Relaxed surfaces of Ge2VO6 (Cmmm)

Miller indices refer to the conventional cell with roughly a = 6.3 Å, b = 6.2 Å, c = 8.7 Å. A slab's termination, or an adsorbate's site, needn't be the most stable one. Unless it was free, the lattice is the bulk crystal's, which may come from another functional.

A (110) slab with OH added as an adsorbate (16 Ge, 1 H, 49 O and 8 V atoms, net moment 1 μB), relaxed in r2SCAN+U with the first 24 atoms held:
74
Lattice="-8.8446 0 0 -4.4223 -8.7206 0 0 0 22.9461" pbc="T T F"
O -10.487 -5.832 5.946
O -6.065 -5.831 5.945
O -6.063 -2.903 5.945
O -1.641 -2.903 5.945
O -6.054 -0.007 5.931
O -1.633 -0.007 5.93
Ge -10.975 -7.291 6.921
Ge -6.553 -7.291 6.921
Ge -10.974 -4.366 6.906
Ge -6.552 -4.366 6.906
Ge -6.553 -1.443 6.921
Ge -2.131 -1.442 6.921
O -7.647 -5.813 7.719
O -3.224 -5.812 7.721
O -7.648 -2.908 7.717
O -3.226 -2.908 7.717
O -7.65 -0.001 7.693
O -3.228 -0.001 7.694
O -9.781 -7.303 8.291
O -5.358 -7.303 8.291
O -9.803 -4.361 8.272
O -5.381 -4.362 8.272
O -5.358 -1.421 8.291
O -0.936 -1.421 8.291
Ge -4.449 -8.718 9.134
V -8.846 -5.795 9.127
V -4.423 -5.804 9.139
V -8.84 -2.918 9.128
V -4.43 -2.93 9.136
Ge -4.447 -0.001 9.118
O -12.403 -7.283 9.984
O -7.998 -7.286 9.955
O -7.964 -4.354 10.017
O -3.534 -4.37 10.026
O -7.982 -1.433 9.975
O -3.57 -1.436 9.957
O -5.802 -8.711 10.468
O -10.203 -5.799 10.548
O -5.799 -5.805 10.514
O -10.213 -2.914 10.505
O -5.785 -2.94 10.531
O -5.781 0.001 10.494
Ge -11.068 -7.265 11.346
Ge -6.71 -7.24 11.33
Ge -6.639 -1.463 11.319
Ge -2.238 -1.448 11.292
Ge -6.669 -4.4 11.431
Ge -2.211 -4.346 11.404
O -3.173 -0.011 12.109
O -7.62 -5.823 12.194
O -3.105 -5.813 12.231
O -7.54 -2.896 12.189
O -3.149 -2.888 12.166
O -7.578 -0.001 12.157
O -5.48 -7.312 12.689
O -5.466 -1.436 12.74
O -1.056 -1.413 12.708
O -9.87 -7.321 12.757
O -9.841 -4.254 12.842
O -5.439 -4.426 12.86
Ge -4.458 -0.001 13.356
Ge -0.076 0 13.359
V -4.374 -5.817 13.602
V -8.747 -2.908 13.581
V -4.273 -2.882 13.68
V -8.833 -5.814 13.89
O -8.158 -7.306 14.406
O -7.986 -4.425 14.447
O -8.366 -1.427 14.446
O -4.007 -7.301 14.467
O -3.687 -4.297 14.526
O -3.921 -1.344 14.488
O -10.208 -5.79 14.995
H -10.865 -5.07 14.984

A (110) slab (16 Ge, 48 O and 8 V atoms), relaxed in r2SCAN+U with the first 24 atoms held:
72
Lattice="-8.8446 0 0 -4.4223 -8.7206 0 0 0 22.9461" pbc="T T F"
O -10.487 -5.832 5.946
O -6.065 -5.831 5.945
O -6.063 -2.903 5.945
O -1.641 -2.903 5.945
O -6.054 -0.007 5.931
O -1.633 -0.007 5.93
Ge -10.975 -7.291 6.921
Ge -6.553 -7.291 6.921
Ge -10.974 -4.366 6.906
Ge -6.552 -4.366 6.906
Ge -6.553 -1.443 6.921
Ge -2.131 -1.442 6.921
O -7.647 -5.813 7.719
O -3.224 -5.812 7.721
O -7.648 -2.908 7.717
O -3.226 -2.908 7.717
O -7.65 -0.001 7.693
O -3.228 -0.001 7.694
O -9.781 -7.303 8.291
O -5.358 -7.303 8.291
O -9.803 -4.361 8.272
O -5.381 -4.362 8.272
O -5.358 -1.421 8.291
O -0.936 -1.421 8.291
V -8.849 -5.796 9.13
V -4.425 -5.796 9.131
V -8.841 -2.921 9.135
V -4.419 -2.921 9.134
Ge -4.448 -0.003 9.126
Ge -0.026 -0.002 9.125
O -12.411 -7.286 9.962
O -7.99 -7.286 9.962
O -7.957 -4.361 10.017
O -3.533 -4.36 10.018
O -7.984 -1.434 9.968
O -3.562 -1.434 9.968
O -10.215 -5.803 10.52
O -5.793 -5.803 10.52
O -10.203 -2.917 10.533
O -5.781 -2.919 10.532
O -5.791 -0.004 10.488
O -1.369 -0.004 10.488
Ge -11.097 -7.265 11.313
Ge -6.676 -7.265 11.312
Ge -6.662 -1.458 11.336
Ge -2.241 -1.457 11.337
Ge -6.638 -4.355 11.412
Ge -2.215 -4.354 11.412
O -12.033 -8.711 12.129
O -7.612 -8.711 12.13
O -7.577 -5.816 12.183
O -3.154 -5.815 12.183
O -7.573 -2.893 12.178
O -3.151 -2.892 12.18
O -9.925 -7.299 12.727
O -5.501 -7.298 12.725
O -5.492 -1.411 12.758
O -1.072 -1.409 12.762
O -9.879 -4.391 12.857
O -5.459 -4.393 12.86
Ge -8.917 -8.695 13.374
Ge -4.494 -8.694 13.371
V -8.782 -5.776 13.61
V -4.36 -5.777 13.608
V -8.704 -2.862 13.698
V -4.283 -2.862 13.697
O -3.942 -7.25 14.445
O -8.361 -7.249 14.444
O -8.14 -4.275 14.537
O -3.712 -4.275 14.531
O -8.338 -1.319 14.485
O -3.925 -1.318 14.491

A (110) slab with O added as an adsorbate (16 Ge, 49 O and 8 V atoms, net moment 2 μB), relaxed in r2SCAN+U with the first 24 atoms held:
73
Lattice="-8.8446 0 0 -4.4223 -8.7206 0 0 0 22.9461" pbc="T T F"
O -10.487 -5.832 5.946
O -6.065 -5.831 5.945
O -6.063 -2.903 5.945
O -1.641 -2.903 5.945
O -6.054 -0.007 5.931
O -1.633 -0.007 5.93
Ge -10.975 -7.291 6.921
Ge -6.553 -7.291 6.921
Ge -10.974 -4.366 6.906
Ge -6.552 -4.366 6.906
Ge -6.553 -1.443 6.921
Ge -2.131 -1.442 6.921
O -7.647 -5.813 7.719
O -3.224 -5.812 7.721
O -7.648 -2.908 7.717
O -3.226 -2.908 7.717
O -7.65 -0.001 7.693
O -3.228 -0.001 7.694
O -9.781 -7.303 8.291
O -5.358 -7.303 8.291
O -9.803 -4.361 8.272
O -5.381 -4.362 8.272
O -5.358 -1.421 8.291
O -0.936 -1.421 8.291
Ge -4.455 -8.714 9.133
V -8.841 -5.806 9.122
V -4.43 -5.794 9.149
V -8.841 -2.919 9.117
V -4.428 -2.929 9.144
Ge -4.44 -0.004 9.118
O -12.397 -7.284 9.975
O -7.995 -7.29 9.959
O -7.971 -4.36 10.001
O -3.52 -4.361 10.037
O -7.987 -1.433 9.961
O -3.561 -1.437 9.964
O -5.789 -8.69 10.505
O -10.225 -5.814 10.529
O -5.767 -5.803 10.521
O -10.206 -2.894 10.513
O -5.79 -2.942 10.536
O -5.779 -0.019 10.486
Ge -11.059 -7.299 11.301
Ge -6.672 -1.482 11.316
Ge -2.233 -1.427 11.309
Ge -6.72 -7.216 11.374
Ge -6.712 -4.408 11.439
Ge -10.998 -4.336 11.386
O -7.607 -0.007 12.121
O -3.186 -0.009 12.13
O -7.592 -5.826 12.189
O -3.164 -5.826 12.209
O -7.571 -2.897 12.183
O -3.155 -2.905 12.177
O -5.48 -1.4 12.732
O -1.084 -1.429 12.74
O -9.936 -7.305 12.751
O -5.488 -7.291 12.774
O -9.885 -4.357 12.832
O -5.456 -4.37 12.864
Ge -8.895 -8.702 13.383
Ge -0.073 -0.013 13.36
V -4.263 -5.81 13.581
V -4.355 -2.899 13.564
V -8.73 -2.919 13.678
V -9.117 -5.834 14.006
O -3.893 -7.254 14.432
O -8.312 -7.402 14.463
O -3.72 -4.483 14.476
O -8.163 -4.323 14.542
O -3.957 -1.494 14.468
O -8.362 -1.354 14.468
O -10.247 -5.797 15.089

A (110) slab with O added as an adsorbate (16 Ge, 49 O and 8 V atoms, net moment 2 μB), relaxed in r2SCAN+U with the first 24 atoms held:
73
Lattice="-8.8446 0 0 -4.4223 -8.7206 0 0 0 22.9461" pbc="T T F"
O -10.487 -5.832 5.946
O -6.065 -5.831 5.945
O -6.063 -2.903 5.945
O -1.641 -2.903 5.945
O -6.054 -0.007 5.931
O -1.633 -0.007 5.93
Ge -10.975 -7.291 6.921
Ge -6.553 -7.291 6.921
Ge -10.974 -4.366 6.906
Ge -6.552 -4.366 6.906
Ge -6.553 -1.443 6.921
Ge -2.131 -1.442 6.921
O -7.647 -5.813 7.719
O -3.224 -5.812 7.721
O -7.648 -2.908 7.717
O -3.226 -2.908 7.717
O -7.65 -0.001 7.693
O -3.228 -0.001 7.694
O -9.781 -7.303 8.291
O -5.358 -7.303 8.291
O -9.803 -4.361 8.272
O -5.381 -4.362 8.272
O -5.358 -1.421 8.291
O -0.936 -1.421 8.291
Ge -8.863 -8.716 9.117
V -8.842 -5.799 9.132
V -4.428 -5.808 9.137
V -8.841 -2.925 9.13
V -4.43 -2.927 9.128
Ge -0.032 -0.001 9.138
O -12.4 -7.288 9.975
O -7.991 -7.287 9.955
O -7.958 -4.354 10.018
O -3.538 -4.363 10.015
O -7.976 -1.44 9.981
O -3.577 -1.435 9.959
O -10.194 -8.701 10.497
O -5.798 -8.717 10.493
O -10.211 -5.794 10.541
O -5.771 -5.826 10.5
O -10.219 -2.907 10.504
O -5.799 -2.938 10.543
Ge -11.087 -7.249 11.341
Ge -2.254 -1.45 11.305
Ge -6.617 -1.439 11.3
Ge -6.717 -7.235 11.364
Ge -6.639 -4.442 11.423
Ge -2.231 -4.341 11.389
O -7.594 -0.009 12.129
O -3.19 -0.014 12.118
O -7.588 -5.822 12.188
O -3.119 -5.81 12.225
O -7.561 -2.904 12.208
O -3.168 -2.893 12.163
O -5.482 -7.322 12.725
O -5.491 -1.421 12.749
O -1.08 -1.449 12.742
O -9.908 -7.312 12.775
O -5.451 -4.403 12.849
O -9.849 -4.26 12.808
Ge -0.075 -0.019 13.346
Ge -4.457 -0.003 13.388
V -8.696 -2.963 13.545
V -4.343 -5.828 13.662
V -4.305 -2.905 13.673
V -9.067 -5.86 13.97
O -3.932 -7.348 14.444
O -8.328 -1.48 14.395
O -8.272 -7.354 14.454
O -8.127 -4.243 14.498
O -3.921 -1.386 14.476
O -3.816 -4.331 14.578
O -10.211 -5.732 15.035

A (110) slab with O added as an adsorbate (16 Ge, 49 O and 8 V atoms), relaxed in r2SCAN+U with the first 24 atoms held:
73
Lattice="-8.8446 0 0 -4.4223 -8.7206 0 0 0 22.9461" pbc="T T F"
O -10.487 -5.832 5.946
O -6.065 -5.831 5.945
O -6.063 -2.903 5.945
O -1.641 -2.903 5.945
O -6.054 -0.007 5.931
O -1.633 -0.007 5.93
Ge -10.975 -7.291 6.921
Ge -6.553 -7.291 6.921
Ge -10.974 -4.366 6.906
Ge -6.552 -4.366 6.906
Ge -6.553 -1.443 6.921
Ge -2.131 -1.442 6.921
O -7.647 -5.813 7.719
O -3.224 -5.812 7.721
O -7.648 -2.908 7.717
O -3.226 -2.908 7.717
O -7.65 -0.001 7.693
O -3.228 -0.001 7.694
O -9.781 -7.303 8.291
O -5.358 -7.303 8.291
O -9.803 -4.361 8.272
O -5.381 -4.362 8.272
O -5.358 -1.421 8.291
O -0.936 -1.421 8.291
Ge -8.861 -8.715 9.12
Ge -4.455 -8.719 9.136
V -8.841 -5.805 9.136
V -4.424 -5.806 9.136
V -8.846 -2.928 9.125
V -4.43 -2.926 9.129
O -12.401 -7.288 9.971
O -7.985 -7.287 9.964
O -7.961 -4.358 10.017
O -3.537 -4.36 10.016
O -7.982 -1.439 9.971
O -3.575 -1.436 9.963
O -10.201 -8.698 10.486
O -5.792 -8.716 10.502
O -10.209 -5.799 10.538
O -5.763 -5.819 10.514
O -10.218 -2.912 10.511
O -5.809 -2.934 10.524
Ge -11.091 -7.251 11.343
Ge -2.248 -1.453 11.308
Ge -6.63 -1.435 11.279
Ge -6.7 -7.235 11.382
Ge -6.648 -4.434 11.415
Ge -2.23 -4.355 11.395
O -7.599 -0.017 12.124
O -3.18 -0.023 12.128
O -7.571 -5.823 12.201
O -3.132 -5.819 12.209
O -7.579 -2.904 12.191
O -3.157 -2.904 12.178
O -5.469 -7.324 12.75
O -5.494 -1.423 12.712
O -9.903 -7.325 12.768
O -9.853 -4.29 12.816
O -5.459 -4.317 12.845
O -1.078 -1.46 12.752
Ge -4.463 -0.031 13.38
Ge -0.067 -0.04 13.362
V -8.692 -2.991 13.544
V -4.367 -2.952 13.605
V -4.287 -5.88 13.723
V -9.057 -5.89 13.972
O -8.316 -1.528 14.398
O -3.946 -1.471 14.444
O -8.277 -7.405 14.456
O -3.94 -7.439 14.506
O -8.112 -4.278 14.486
O -3.781 -4.448 14.556
O -10.192 -5.764 15.045

A (110) slab (16 Ge, 48 O and 8 V atoms, net moment 2 μB), relaxed in r2SCAN+U with the first 24 atoms held:
72
Lattice="-8.8446 0 0 -4.4223 -8.7206 0 0 0 22.9461" pbc="T T F"
O -10.487 -5.832 5.946
O -6.065 -5.831 5.945
O -6.063 -2.903 5.945
O -1.641 -2.903 5.945
O -6.054 -0.007 5.931
O -1.633 -0.007 5.93
Ge -10.975 -7.291 6.921
Ge -6.553 -7.291 6.921
Ge -10.974 -4.366 6.906
Ge -6.552 -4.366 6.906
Ge -6.553 -1.443 6.921
Ge -2.131 -1.442 6.921
O -7.647 -5.813 7.719
O -3.224 -5.812 7.721
O -7.648 -2.908 7.717
O -3.226 -2.908 7.717
O -7.65 -0.001 7.693
O -3.228 -0.001 7.694
O -9.781 -7.303 8.291
O -5.358 -7.303 8.291
O -9.803 -4.361 8.272
O -5.381 -4.362 8.272
O -5.358 -1.421 8.291
O -0.936 -1.421 8.291
Ge -8.867 -8.718 9.122
V -8.844 -5.801 9.138
V -4.423 -5.802 9.13
V -8.847 -2.926 9.135
V -4.422 -2.921 9.125
Ge -0.028 -0.003 9.131
O -12.406 -7.288 9.961
O -7.986 -7.289 9.967
O -7.954 -4.358 10.029
O -3.538 -4.358 10.011
O -7.984 -1.443 9.971
O -3.572 -1.434 9.961
O -10.217 -8.714 10.467
O -10.204 -5.789 10.531
O -5.774 -5.819 10.525
O -10.218 -2.908 10.521
O -5.798 -2.919 10.534
O -1.372 -0.005 10.498
Ge -11.095 -7.259 11.323
Ge -6.678 -7.275 11.349
Ge -2.266 -1.454 11.332
Ge -6.64 -1.432 11.309
Ge -6.615 -4.394 11.401
Ge -2.229 -4.351 11.408
O -7.622 -0.016 12.112
O -3.201 -0.016 12.143
O -7.559 -5.829 12.186
O -3.15 -5.82 12.177
O -7.581 -2.909 12.201
O -3.182 -2.901 12.164
O -9.925 -7.336 12.713
O -5.5 -1.414 12.747
O -5.489 -7.317 12.751
O -1.099 -1.439 12.764
O -9.904 -4.282 12.868
O -5.475 -4.331 12.862
Ge -4.487 -0.009 13.439
Ge -0.072 -0.028 13.372
V -8.85 -5.875 13.578
V -8.705 -2.944 13.583
V -4.362 -2.943 13.613
V -4.292 -5.866 13.695
O -8.324 -1.463 14.428
O -8.408 -7.407 14.541
O -3.925 -7.409 14.488
O -3.713 -4.461 14.521
O -8.168 -4.181 14.546
O -3.927 -1.509 14.467

A (110) slab with O2H added as an adsorbate (16 Ge, 1 H, 50 O and 8 V atoms, net moment 1 μB), relaxed in r2SCAN+U with the first 24 atoms held:
75
Lattice="-8.8446 0 0 -4.4223 -8.7206 0 0 0 22.9461" pbc="T T F"
O -10.487 -5.832 5.946
O -6.065 -5.831 5.945
O -6.063 -2.903 5.945
O -1.641 -2.903 5.945
O -6.054 -0.007 5.931
O -1.633 -0.007 5.93
Ge -10.975 -7.291 6.921
Ge -6.553 -7.291 6.921
Ge -10.974 -4.366 6.906
Ge -6.552 -4.366 6.906
Ge -6.553 -1.443 6.921
Ge -2.131 -1.442 6.921
O -7.647 -5.813 7.719
O -3.224 -5.812 7.721
O -7.648 -2.908 7.717
O -3.226 -2.908 7.717
O -7.65 -0.001 7.693
O -3.228 -0.001 7.694
O -9.781 -7.303 8.291
O -5.358 -7.303 8.291
O -9.803 -4.361 8.272
O -5.381 -4.362 8.272
O -5.358 -1.421 8.291
O -0.936 -1.421 8.291
Ge -8.868 -8.719 9.131
Ge -4.446 -8.715 9.128
V -8.838 -5.807 9.123
V -4.43 -5.806 9.143
V -8.847 -2.917 9.123
V -4.431 -2.924 9.134
O -12.41 -7.284 9.983
O -7.988 -7.288 9.967
O -7.976 -4.36 10.022
O -3.534 -4.367 10.021
O -7.988 -1.43 9.963
O -3.571 -1.437 9.973
O -10.21 -8.714 10.502
O -5.79 -8.704 10.481
O -10.204 -5.833 10.52
O -5.808 -5.811 10.518
O -10.237 -2.894 10.482
O -5.797 -2.923 10.52
Ge -6.666 -1.453 11.315
Ge -2.222 -1.423 11.303
Ge -11.084 -7.271 11.359
Ge -6.687 -7.255 11.364
Ge -11.026 -4.374 11.354
Ge -6.676 -4.385 11.415
O -7.597 -0.011 12.145
O -3.195 -0.017 12.123
O -7.62 -5.835 12.205
O -3.096 -5.812 12.219
O -7.586 -2.875 12.17
O -3.151 -2.924 12.175
O -5.474 -7.31 12.738
O -9.761 -4.275 12.692
O -5.473 -1.431 12.731
O -1.098 -1.432 12.746
O -9.892 -7.338 12.806
O -5.482 -4.393 12.818
V -4.403 -2.898 13.431
Ge -0.08 -0.041 13.376
Ge -4.389 -0.044 13.503
V -8.909 -5.912 13.665
V -4.301 -5.838 13.695
V -8.708 -3.027 13.655
O -7.836 -4.22 14.372
O -8.316 -1.489 14.412
O -8.187 -7.376 14.47
O -3.93 -7.377 14.471
O -3.818 -4.34 14.531
O -3.949 -1.501 14.504
O -9.994 -5.32 15.036
H -2.324 -3.887 15.054
O -10.176 -3.922 15.194

A (110) slab with O2H added as an adsorbate (16 Ge, 1 H, 50 O and 8 V atoms, net moment 1 μB), relaxed in r2SCAN+U with the first 24 atoms held:
75
Lattice="-8.8446 0 0 -4.4223 -8.7206 0 0 0 22.9461" pbc="T T F"
O -10.487 -5.832 5.946
O -6.065 -5.831 5.945
O -6.063 -2.903 5.945
O -1.641 -2.903 5.945
O -6.054 -0.007 5.931
O -1.633 -0.007 5.93
Ge -10.975 -7.291 6.921
Ge -6.553 -7.291 6.921
Ge -10.974 -4.366 6.906
Ge -6.552 -4.366 6.906
Ge -6.553 -1.443 6.921
Ge -2.131 -1.442 6.921
O -7.647 -5.813 7.719
O -3.224 -5.812 7.721
O -7.648 -2.908 7.717
O -3.226 -2.908 7.717
O -7.65 -0.001 7.693
O -3.228 -0.001 7.694
O -9.781 -7.303 8.291
O -5.358 -7.303 8.291
O -9.803 -4.361 8.272
O -5.381 -4.362 8.272
O -5.358 -1.421 8.291
O -0.936 -1.421 8.291
Ge -4.448 -8.717 9.134
V -8.848 -5.797 9.126
V -4.421 -5.802 9.142
V -8.842 -2.916 9.129
V -4.427 -2.932 9.133
Ge -4.447 -0.003 9.12
O -12.4 -7.283 9.983
O -7.998 -7.287 9.953
O -7.964 -4.353 10.011
O -3.534 -4.369 10.029
O -7.984 -1.432 9.98
O -3.568 -1.439 9.953
O -5.8 -8.714 10.47
O -10.204 -5.793 10.547
O -5.797 -5.807 10.505
O -10.214 -2.915 10.512
O -5.786 -2.934 10.535
O -5.783 -0.002 10.494
Ge -11.062 -7.263 11.341
Ge -6.703 -7.249 11.325
Ge -6.643 -1.462 11.331
Ge -2.248 -1.451 11.298
Ge -6.665 -4.392 11.413
Ge -2.208 -4.344 11.419
O -3.181 -0.017 12.102
O -11.996 -8.714 12.164
O -7.606 -5.818 12.176
O -3.102 -5.819 12.238
O -7.545 -2.901 12.198
O -3.154 -2.889 12.176
O -9.838 -7.306 12.735
O -5.474 -7.301 12.689
O -1.063 -1.413 12.707
O -5.442 -4.431 12.844
O -5.472 -1.426 12.753
O -9.854 -4.269 12.864
Ge -0.088 0.001 13.348
Ge -8.88 -8.714 13.378
V -4.373 -5.78 13.603
V -8.76 -2.915 13.6
V -4.283 -2.87 13.696
V -8.772 -5.842 13.835
O -8.031 -7.302 14.325
O -8.369 -1.422 14.44
O -3.998 -7.311 14.473
O -8.044 -4.418 14.487
O -3.754 -4.287 14.547
O -3.914 -1.337 14.498
O -10.123 -6.072 15.042
H -11.36 -7.44 15.225
O -10.385 -7.4 15.415

A (110) slab with O2H added as an adsorbate (16 Ge, 1 H, 50 O and 8 V atoms, net moment 1 μB), relaxed in r2SCAN+U with the first 24 atoms held:
75
Lattice="-8.8446 0 0 -4.4223 -8.7206 0 0 0 22.9461" pbc="T T F"
O -10.487 -5.832 5.946
O -6.065 -5.831 5.945
O -6.063 -2.903 5.945
O -1.641 -2.903 5.945
O -6.054 -0.007 5.931
O -1.633 -0.007 5.93
Ge -10.975 -7.291 6.921
Ge -6.553 -7.291 6.921
Ge -10.974 -4.366 6.906
Ge -6.552 -4.366 6.906
Ge -6.553 -1.443 6.921
Ge -2.131 -1.442 6.921
O -7.647 -5.813 7.719
O -3.224 -5.812 7.721
O -7.648 -2.908 7.717
O -3.226 -2.908 7.717
O -7.65 -0.001 7.693
O -3.228 -0.001 7.694
O -9.781 -7.303 8.291
O -5.358 -7.303 8.291
O -9.803 -4.361 8.272
O -5.381 -4.362 8.272
O -5.358 -1.421 8.291
O -0.936 -1.421 8.291
Ge -4.446 -8.717 9.13
V -8.846 -5.799 9.124
V -4.423 -5.801 9.141
V -8.844 -2.916 9.125
V -4.427 -2.929 9.138
Ge -4.449 -0.003 9.124
O -7.989 -7.291 9.95
O -12.409 -7.285 9.988
O -7.972 -4.356 10.016
O -3.529 -4.367 10.027
O -7.984 -1.431 9.969
O -3.571 -1.438 9.969
O -10.206 -8.719 10.509
O -10.208 -5.819 10.533
O -5.798 -5.802 10.506
O -10.218 -2.906 10.502
O -5.79 -2.934 10.529
O -1.371 -0.003 10.48
Ge -6.684 -7.254 11.311
Ge -6.666 -1.471 11.33
Ge -2.239 -1.456 11.313
Ge -11.075 -7.267 11.354
Ge -11.034 -4.357 11.395
Ge -6.679 -4.377 11.421
O -3.179 -0.003 12.113
O -7.603 -5.845 12.166
O -3.1 -5.806 12.235
O -7.557 -2.887 12.2
O -3.13 -2.908 12.191
O -7.59 -0.004 12.157
O -5.476 -7.311 12.698
O -9.747 -4.306 12.746
O -5.471 -1.425 12.734
O -9.907 -7.304 12.806
O -5.443 -4.433 12.831
O -1.078 -1.423 12.75
Ge -8.888 -8.709 13.36
Ge -0.078 -0.01 13.365
V -4.367 -5.81 13.611
V -8.776 -2.946 13.675
V -4.321 -2.864 13.652
V -8.72 -5.786 13.794
O -8.181 -7.301 14.415
O -7.824 -4.449 14.36
O -3.977 -7.298 14.454
O -8.351 -1.433 14.454
O -3.946 -1.341 14.486
O -3.776 -4.263 14.56
O -10.027 -5.394 15.047
H -2.255 -3.902 15.194
O -10.116 -3.994 15.296

A (110) slab with O2H added as an adsorbate (16 Ge, 1 H, 50 O and 8 V atoms, net moment 1 μB), relaxed in r2SCAN+U with the first 24 atoms held:
75
Lattice="-8.8446 0 0 -4.4223 -8.7206 0 0 0 22.9461" pbc="T T F"
O -10.487 -5.832 5.946
O -6.065 -5.831 5.945
O -6.063 -2.903 5.945
O -1.641 -2.903 5.945
O -6.054 -0.007 5.931
O -1.633 -0.007 5.93
Ge -10.975 -7.291 6.921
Ge -6.553 -7.291 6.921
Ge -10.974 -4.366 6.906
Ge -6.552 -4.366 6.906
Ge -6.553 -1.443 6.921
Ge -2.131 -1.442 6.921
O -7.647 -5.813 7.719
O -3.224 -5.812 7.721
O -7.648 -2.908 7.717
O -3.226 -2.908 7.717
O -7.65 -0.001 7.693
O -3.228 -0.001 7.694
O -9.781 -7.303 8.291
O -5.358 -7.303 8.291
O -9.803 -4.361 8.272
O -5.381 -4.362 8.272
O -5.358 -1.421 8.291
O -0.936 -1.421 8.291
Ge -4.444 -8.71 9.124
V -8.838 -5.808 9.125
V -4.425 -5.804 9.149
V -8.848 -2.921 9.118
V -4.433 -2.929 9.137
Ge -4.45 -0.001 9.13
O -12.407 -7.284 9.987
O -7.985 -7.292 9.957
O -7.977 -4.358 10.015
O -3.528 -4.363 10.03
O -7.997 -1.428 9.958
O -3.57 -1.437 9.979
O -5.785 -8.7 10.485
O -10.202 -5.838 10.522
O -5.798 -5.799 10.514
O -10.231 -2.9 10.5
O -5.802 -2.926 10.509
O -5.794 0 10.501
Ge -6.68 -7.239 11.347
Ge -6.695 -1.469 11.307
Ge -2.219 -1.422 11.294
Ge -11.071 -7.276 11.372
Ge -11.015 -4.387 11.365
Ge -6.687 -4.371 11.427
O -7.601 -8.719 12.125
O -7.613 -5.838 12.172
O -3.1 -5.809 12.22
O -7.581 -2.876 12.185
O -3.133 -2.911 12.202
O -7.602 -0.008 12.152
O -5.479 -7.286 12.746
O -9.755 -4.305 12.713
O -5.478 -1.427 12.694
O -1.086 -1.412 12.741
O -9.899 -7.323 12.819
O -5.464 -4.371 12.822
Ge -8.867 -8.718 13.416
Ge -4.501 -8.716 13.379
V -4.405 -2.857 13.434
V -4.288 -5.796 13.701
V -8.805 -2.941 13.67
V -8.739 -5.781 13.798
O -8.181 -7.279 14.44
O -7.856 -4.438 14.36
O -3.93 -7.334 14.48
O -8.373 -1.44 14.452
O -3.991 -1.392 14.483
O -3.84 -4.284 14.556
O -10.084 -5.362 15.004
H -2.35 -3.888 15.104
O -10.199 -3.959 15.213

A (110) slab (16 Ge, 48 O and 8 V atoms), relaxed in r2SCAN+U with the first 24 atoms held:
72
Lattice="-8.8446 0 0 -4.4223 -8.7206 0 0 0 22.9461" pbc="T T F"
O -10.487 -5.832 5.946
O -6.065 -5.831 5.945
O -6.063 -2.903 5.945
O -1.641 -2.903 5.945
O -6.054 -0.007 5.931
O -1.633 -0.007 5.93
Ge -10.975 -7.291 6.921
Ge -6.553 -7.291 6.921
Ge -10.974 -4.366 6.906
Ge -6.552 -4.366 6.906
Ge -6.553 -1.443 6.921
Ge -2.131 -1.442 6.921
O -7.647 -5.813 7.719
O -3.224 -5.812 7.721
O -7.648 -2.908 7.717
O -3.226 -2.908 7.717
O -7.65 -0.001 7.693
O -3.228 -0.001 7.694
O -9.781 -7.303 8.291
O -5.358 -7.303 8.291
O -9.803 -4.361 8.272
O -5.381 -4.362 8.272
O -5.358 -1.421 8.291
O -0.936 -1.421 8.291
Ge -4.445 -8.713 9.123
V -8.839 -5.804 9.131
V -4.421 -5.803 9.143
V -8.849 -2.924 9.125
V -4.428 -2.928 9.132
Ge -4.45 0 9.129
O -12.403 -7.286 9.973
O -7.985 -7.29 9.962
O -7.963 -4.358 10.013
O -3.529 -4.361 10.023
O -7.995 -1.431 9.959
O -3.567 -1.438 9.971
O -10.216 -8.719 10.493
O -5.792 -8.706 10.481
O -10.193 -5.818 10.539
O -5.791 -5.805 10.52
O -10.223 -2.913 10.523
O -5.798 -2.921 10.51
Ge -6.675 -7.256 11.343
Ge -6.686 -1.459 11.305
Ge -2.234 -1.428 11.302
Ge -11.079 -7.271 11.361
Ge -11.04 -4.383 11.397
Ge -6.647 -4.369 11.414
O -7.612 -0.009 12.136
O -3.196 -0.005 12.132
O -7.601 -5.827 12.161
O -3.14 -5.822 12.186
O -7.587 -2.894 12.173
O -3.165 -2.906 12.187
O -5.49 -1.433 12.705
O -1.087 -1.404 12.727
O -9.917 -7.323 12.797
O -5.498 -7.294 12.751
O -5.494 -4.358 12.855
O -9.89 -4.305 12.853
Ge -4.499 -8.712 13.382
Ge -4.472 -0.014 13.429
V -4.387 -2.88 13.484
V -8.787 -2.916 13.613
V -8.701 -5.834 13.706
V -4.296 -5.806 13.696
O -8.363 -1.438 14.438
O -3.931 -7.355 14.487
O -8.286 -7.342 14.49
O -8.145 -4.403 14.53
O -3.765 -4.354 14.504
O -4.033 -1.424 14.509
